Relaxed surfaces of BeGe2B2O8 (I41/acd)

Miller indices refer to the conventional cell with roughly a = 10.6 Å, c = 7.3 Å. A slab's termination, or an adsorbate's site, needn't be the most stable one. Unless it was free, the lattice is the bulk crystal's, which may come from another functional.

A (100) slab (16 B, 8 Be, 16 Ge and 64 O atoms), relaxed in r2SCAN with the first 52 atoms held:
104
Lattice="7.3254 0 0 0 10.4829 0 0 0 23.1604" pbc="T T F"
Ge 4.578 2.621 9.43
Ge 0.916 7.862 9.43
O 6.465 0.171 9.627
O 2.692 5.071 9.627
O 6.355 5.412 9.627
O 2.802 10.312 9.627
B 0 1.371 9.691
O 2.744 2.648 9.676
O 6.413 2.593 9.676
B 1.831 3.871 9.691
B 5.494 6.612 9.691
O 6.407 7.835 9.676
O 2.75 7.89 9.676
B 3.663 9.112 9.691
Ge 2.747 1.109 10.941
O 0.912 1.356 10.914
O 0.919 3.886 10.914
Ge 6.41 4.132 10.941
Ge 2.747 6.351 10.941
O 4.582 6.597 10.914
O 4.575 9.127 10.914
Ge 6.41 9.374 10.941
O 4.582 1.356 10.969
O 4.575 3.886 10.969
O 0.912 6.597 10.969
O 0.919 9.127 10.969
B 5.494 1.371 12.191
O 2.75 2.648 12.206
O 6.407 2.593 12.206
B 3.663 3.871 12.191
B 0 6.612 12.191
O 6.413 7.835 12.206
O 2.744 7.89 12.206
B 1.831 9.112 12.191
O 6.355 0.171 12.256
O 2.802 5.071 12.256
O 6.465 5.412 12.256
O 2.692 10.312 12.256
Ge 0.916 2.621 12.453
Ge 4.578 7.862 12.453
O 4.634 1.306 13.391
O 4.523 3.935 13.391
O 0.86 6.548 13.391
O 0.971 9.177 13.391
Be 0 0 13.562
Be 3.663 0 13.562
Be 1.831 5.241 13.562
Be 5.494 5.241 13.562
O 0.971 1.306 13.733
O 0.86 3.935 13.733
O 4.523 6.548 13.733
O 4.634 9.177 13.733
O 2.577 2.498 6.817
O 6.579 2.743 6.817
O 2.917 7.74 6.817
O 6.24 7.985 6.817
O 2.655 0.151 6.999
O 6.502 5.091 6.999
O 2.839 5.392 6.999
O 6.318 10.332 6.999
B 3.226 1.316 7.228
B 5.931 3.926 7.228
B 2.268 6.557 7.228
B 6.889 9.167 7.228
Ge 0.916 2.621 7.373
Ge 4.578 7.862 7.373
O 4.402 1.365 8.072
O 4.755 3.877 8.072
O 1.092 6.606 8.072
O 0.74 9.118 8.072
Be 5.424 0.103 8.225
Be 3.733 5.139 8.225
Be 0.07 5.344 8.225
Be 1.761 10.38 8.225
O 0.846 1.271 8.522
O 0.986 3.971 8.522
O 4.648 6.512 8.522
O 4.508 9.212 8.522
Ge 4.578 2.621 14.82
Ge 0.916 7.862 14.82
O 2.809 0.198 14.861
B 1.832 1.295 14.942
O 2.695 2.484 14.909
O 6.462 2.757 14.909
B 0 3.947 14.942
O 6.348 5.044 14.861
O 2.685 5.439 14.861
B 3.663 6.536 14.942
O 2.799 7.726 14.909
O 6.358 7.999 14.909
B 5.494 9.188 14.942
O 6.471 10.285 14.861
Ge 6.659 1.235 15.902
Ge 2.497 4.006 15.902
Ge 6.16 6.477 15.902
Ge 2.997 9.248 15.902
O 1.047 1.257 16.179
O 0.785 3.985 16.179
O 4.447 6.498 16.179
O 4.709 9.226 16.179
O 4.996 1.432 16.308
O 4.161 3.81 16.308
O 0.498 6.673 16.308
O 1.333 9.051 16.308

A (101) slab (16 B, 8 Be, 16 Ge and 64 O atoms), relaxed in r2SCAN:
104
Lattice="8.2681 0 0 1.6226 8.1073 0 0 0 25.9461" pbc="T T F"
O 5.222 2.414 6.799
O 7.204 0.641 7.117
O 1.536 4.266 7.236
B 4.304 1.561 7.259
O 7.388 3.945 7.363
B 8.503 4.764 7.421
O 8.31 6.118 7.423
O 2.952 2.044 7.5
O 4.569 0.242 7.626
Ge 6.866 2.295 7.685
Be 1.651 1.237 8.023
O 5.471 5.913 8.349
Ge 8.164 7.603 8.312
O 3.588 7.828 8.317
Ge 2.755 3.74 8.384
O 0.476 2.07 8.606
B 2.63 6.978 8.834
O 4.425 3.579 9.147
O 2.843 5.651 9.125
Ge 5.408 7.482 9.064
O 6.073 1.867 9.219
Be 5.417 4.814 9.322
O 9.734 7.581 9.274
O 3.755 1.28 9.915
B 4.909 2.297 9.901
O 1.939 3.362 9.924
O 7.126 7.479 9.884
B 0.743 2.437 9.983
O 8.753 5.411 10.138
O 1.144 1.16 10.673
O 7.844 3.061 10.71
O 4.596 7.088 10.727
Be 0.005 0.027 10.813
O 6.014 5.14 10.792
Ge 2.106 5.159 10.89
O 5.223 2.669 11.298
O 6.903 0.601 11.431
Ge 2.789 0.818 11.435
O 3.811 4.845 11.508
Ge 7.723 4.918 11.463
B 4.928 5.821 11.529
B 7.393 7.803 11.461
O 2.165 6.87 11.633
Ge 6.872 2.308 12.104
O 4.572 0.292 12.165
O 2.762 2.461 12.249
Be 4.097 3.379 12.208
O 7.751 6.611 12.217
O 1.237 4.294 12.251
B 1.564 3.041 12.932
O 8.642 2.076 12.983
O 7.083 4.062 12.984
O 5.319 6.104 12.962
B 2.57 7.125 13.014
O 3.76 8.09 12.964
O 4.652 3.555 13.73
O 2.897 5.872 13.696
Be 8.305 6.787 13.738
O 9.641 7.705 13.697
O 6.207 1.766 13.781
Ge 5.53 7.858 13.842
O 1.969 3.296 14.313
B 7.474 4.345 14.418
O 8.591 5.321 14.438
Ge 7.991 1.241 14.511
O 3.877 1.458 14.516
B 5.009 2.363 14.485
Ge 4.68 5.248 14.483
O 7.179 7.497 14.648
Be 2.507 2.031 15.133
Ge 2.028 5.007 15.057
O 7.806 3.078 15.22
O 6.388 5.026 15.154
O 4.558 7.105 15.237
O 1.368 0.898 15.274
O 3.649 4.755 15.808
O 7.025 0.778 16.031
O 2.195 6.804 16.022
B 3.391 7.729 15.963
B 7.493 7.869 16.045
O 5.276 2.687 16.062
Be 6.985 5.352 16.624
O 4.707 0.192 16.727
O 2.668 2.585 16.672
O 1.291 4.515 16.822
O 7.977 6.587 16.799
Ge 6.994 2.684 16.882
B 1.504 3.188 17.112
O 3.658 8.096 17.34
O 0.546 2.338 17.629
Ge 4.238 2.563 17.634
O 6.931 4.253 17.597
Ge 1.379 6.426 17.562
Be 0.86 0.822 17.923
O 6.21 1.816 18.321
Ge 5.537 7.871 18.261
O 7.828 0.014 18.446
O 4.092 4.048 18.523
B 3.899 5.402 18.525
O 5.014 6.221 18.583
B 6.476 0.498 18.688
O 2.598 5.9 18.71
O 3.576 1.417 18.829
O 7.18 7.752 19.147

A (211) slab (24 B, 12 Be, 24 Ge and 96 O atoms), relaxed in r2SCAN:
156
Lattice="8.2681 0 0 3.4004 12.3284 0 0 0 26.8125" pbc="T T F"
O 3.968 12.029 7.035
O 6.14 0.22 7.448
O 2.743 2.917 7.517
O 3.834 0.608 7.683
O 5.392 7.144 7.747
Ge 2.066 0.21 7.824
O 8.795 3.838 7.822
B 8.377 11.987 7.913
Be 3.91 2.247 8.115
Ge 7.661 0.677 8.227
O 8.109 10.719 8.218
B 1.61 3.028 8.303
O 2.64 7.471 8.292
O 1.116 1.546 8.463
O 6.111 4.405 8.467
Ge 4.038 6.614 8.676
B 6.364 7.439 8.69
Ge 7.831 4.881 8.842
O 8.835 8.235 8.769
O 3.832 4.94 9.077
O 6.307 8.813 9.066
O 5.593 11.3 9.117
O 7.088 2.053 9.177
B 9.79 7.308 9.219
O 9.491 5.855 9.333
O 7.117 6.524 9.306
Be 5.118 9.817 9.257
O 4.625 2.777 9.427
B 5.103 4.19 9.394
Ge 7.987 9.503 9.612
O 11.264 11.786 9.588
O 1.979 3.363 9.806
O 3.647 9.542 9.792
B 10.896 10.487 9.826
Be 2.366 4.872 9.939
O 5.455 0.298 10.167
O 2.941 0.885 10.431
O 4.419 7.03 10.432
O 9.657 10.221 10.355
B 7.466 2.436 10.465
O 7.838 3.993 10.479
B 6.056 11.752 10.485
O 10.201 7.702 10.742
O 7.193 10.828 10.78
Ge 4.781 1.727 10.918
O 5.473 4.701 10.894
O 8.608 1.644 10.966
Be 0.087 0.087 11.063
Ge 2.008 2.292 11.272
Ge 3.519 8.309 11.327
O 7.742 8.316 11.304
O 4.83 11.524 11.326
O 6.394 2.369 11.485
O 2.751 5.221 11.532
Ge 8.884 11.503 11.574
Ge 7.202 5.132 11.757
Be 9.053 7.518 11.823
O 5.383 8.972 11.795
O 3.764 2.848 11.993
Ge 4.448 5.748 11.985
O 8.818 5.887 12.072
O 10.58 12.112 12.108
O 6.25 6.627 12.201
B 6.611 8.132 12.151
O 2.97 9.645 12.432
O 4.466 0.439 12.457
O 1.318 3.556 12.496
B 1.678 5.025 12.508
Ge 4.774 10.431 12.818
O 2.117 1.143 12.903
O 3.841 7.243 12.909
O 8.905 10.265 12.932
Be 6.657 2.621 13.044
B 3.297 0.267 13.325
O 7.165 4.157 13.257
O 9.629 8.066 13.338
O 6.378 11.129 13.301
B 4.13 3.248 13.422
B 10.05 9.476 13.391
B 7.482 0.129 13.488
O 7.802 1.595 13.512
O 4.551 4.658 13.474
O 7.015 8.567 13.555
Be 7.523 10.103 13.768
O 5.275 2.459 13.88
O 2.071 5.481 13.903
O 3.795 11.581 13.909
Ge 1.138 2.293 13.994
B 4.234 7.699 14.304
O 4.594 9.168 14.316
O 2.942 3.079 14.38
O 9.714 12.285 14.356
O 7.93 6.097 14.611
O 3.6 0.611 14.704
B 7.569 4.591 14.661
O 5.362 6.837 14.741
Ge 9.732 6.976 14.828
O 10.416 9.876 14.82
O 8.797 3.752 15.018
Be 5.127 5.206 14.99
Ge 6.978 7.592 15.055
Ge 5.296 1.221 15.238
O 3.161 7.503 15.281
O 7.786 10.355 15.327
O 1.082 1.2 15.487
Ge 2.393 4.414 15.485
O 6.438 4.408 15.508
Ge 3.904 10.432 15.541
Be 2.425 0.309 15.749
O 5.572 11.08 15.846
O 8.707 8.023 15.918
Ge 9.399 10.997 15.895
O 6.987 1.895 16.032
O 3.979 5.022 16.07
B 8.124 0.972 16.327
O 6.342 8.731 16.333
B 6.714 10.288 16.347
O 9.761 5.694 16.38
O 11.239 11.839 16.382
O 4.523 2.503 16.458
O 5.325 0.098 16.646
Be 3.546 7.852 16.873
B 3.284 2.237 16.986
O 2.265 3.181 17.02
O 3.933 9.361 17.007
O 2.916 0.938 17.224
Ge 6.193 3.221 17.201
B 9.077 8.534 17.418
O 9.555 9.947 17.386
O 7.063 6.199 17.507
O 4.689 6.869 17.48
Be 9.062 2.907 17.556
B 4.39 5.416 17.593
O 7.092 10.67 17.635
O 8.587 1.424 17.696
O 7.873 3.911 17.746
O 10.348 7.784 17.735
O 5.345 4.489 18.043
Ge 6.349 7.843 17.97
B 7.816 5.285 18.122
Ge 1.874 6.11 18.137
O 8.069 8.318 18.346
O 4.796 11.178 18.349
O 3.272 5.253 18.521
B 4.302 9.696 18.509
O 6.071 2.005 18.595
Ge 6.519 12.047 18.585
Be 10.27 10.477 18.698
B 5.803 0.737 18.899
Ge 0.446 0.185 18.988
O 5.385 8.886 18.99
O 8.788 5.58 19.066
O 10.346 12.116 19.13
O 3.169 9.807 19.296
O 4.639 0.176 19.365
O 1.944 0.695 19.777

A (110) slab (16 B, 8 Be, 16 Ge and 64 O atoms), relaxed in r2SCAN with the first 42 atoms held:
104
Lattice="7.3254 0 0 3.6627 7.4125 0 0 0 28.7251" pbc="T T F"
B 3.663 3.706 11.549
B 1.831 0 11.72
Ge 4.578 1.069 12.419
O 4.523 2.903 12.443
O 2.802 4.509 12.443
Ge 10.072 6.344 12.419
O 2.744 0.875 12.573
O 6.413 0.914 12.613
O 4.582 6.538 12.573
O 8.238 6.498 12.613
O 8.186 2.662 12.684
O 6.465 4.751 12.684
B 7.325 1.768 13.488
Be 1.831 3.706 13.488
Be 5.494 3.706 13.488
B 7.325 5.645 13.488
O 6.465 2.662 14.291
O 8.186 4.751 14.291
O 0.912 0.914 14.363
O 4.582 0.875 14.402
O 6.413 6.498 14.363
O 10.069 6.538 14.402
O 2.802 2.903 14.532
O 4.523 4.509 14.532
Ge 2.747 1.069 14.556
Ge 4.578 6.344 14.556
B 5.494 0 15.256
B 3.663 3.706 15.426
O 6.355 0.803 16.149
Ge 6.41 2.637 16.125
Ge 8.241 4.775 16.125
O 8.296 6.609 16.149
O 4.575 2.831 16.28
O 8.244 2.792 16.319
O 2.75 4.581 16.28
O 6.407 4.62 16.319
O 2.692 1.044 16.391
O 4.634 6.368 16.391
Be 0 0 17.194
Be 3.663 0 17.194
B 1.831 1.938 17.194
B 5.494 5.474 17.194
O 9.099 7.401 6.501
O 0.974 0.659 6.747
O 6.689 2.78 6.716
O 8.273 4.572 6.686
O 6.335 6.518 6.888
Ge 6.666 1.066 7.152
Ge 7.994 6.207 7.215
B 7.775 3.431 7.262
B 5.472 7.359 7.642
O 8.436 2.779 8.326
O 2.78 0.803 8.583
O 4.522 6.648 8.614
Ge 2.809 2.603 8.839
O 4.615 2.731 8.753
O 2.739 4.602 8.842
Ge 4.603 4.819 8.751
O 6.393 1.048 8.934
O 6.337 4.76 8.979
O 8.319 6.337 8.973
Be 3.66 -0.001 9.746
B 5.527 1.912 9.726
B 9.163 5.432 9.766
Be 3.655 7.395 9.752
O 4.645 1.058 10.536
O 6.437 2.775 10.556
O 8.255 4.531 10.586
O 10.015 6.341 10.56
O 2.713 2.782 10.671
O 4.527 4.522 10.694
O 0.968 0.809 10.778
Ge 6.391 4.81 10.823
O 6.346 6.648 10.811
Ge 8.201 2.618 10.943
O 6.377 6.361 17.941
O 0.947 1.065 17.951
O 2.736 2.797 18.044
O 6.394 2.856 18.139
O 4.584 4.631 18.086
O 4.65 0.815 18.19
O 8.224 4.539 18.158
O 10.047 6.581 18.241
Ge 4.573 2.612 18.287
Ge 2.729 4.784 18.371
B 7.287 3.696 19.065
B 5.516 0 19.214
Ge 0.794 1 19.776
Ge 6.562 6.434 19.754
O 2.738 1.062 19.89
O 6.382 0.794 19.998
O 8.02 2.855 20.033
O 6.462 4.567 19.956
O 8.27 6.624 20.01
O 4.491 2.69 20.148
O 2.732 4.568 20.13
O 4.886 6.718 20.238
B 3.325 2.033 20.678
Be 5.186 4.027 20.768
Be 9.014 3.568 21.175
B 3.158 4.873 21.511
O 2.643 2.441 21.726
O 4.439 4.767 21.839
O 9.311 4.8 22.196
